Relaxed structures from a DFT study of the gas-phase ligand exchange SiH2I2 + SiH3N(CH3)2 → SiHI2N(CH3)2 + SiH4

They can include metastable forms and fragments. Learned potentials proposed many of the starting structures.

A free molecule (2 C, 7 H, 2 I, 1 N and 1 Si atoms, singlet), relaxed in ωB97X-D3(BJ):
13
pbc="F F F"
C 1.29 -0.138 -0.697
H 1.523 -1.029 -1.305
H 1.438 0.75 -1.328
H 2.009 -0.092 0.142
N -0.085 -0.201 -0.229
C -0.374 -1.379 0.578
H -0.195 -2.294 -0.012
H -1.428 -1.381 0.892
H 0.257 -1.425 1.485
Si -0.988 1.207 0.052
H -2.38 0.838 0.365
I -0.138 2.494 1.937
I -0.931 2.651 -1.88
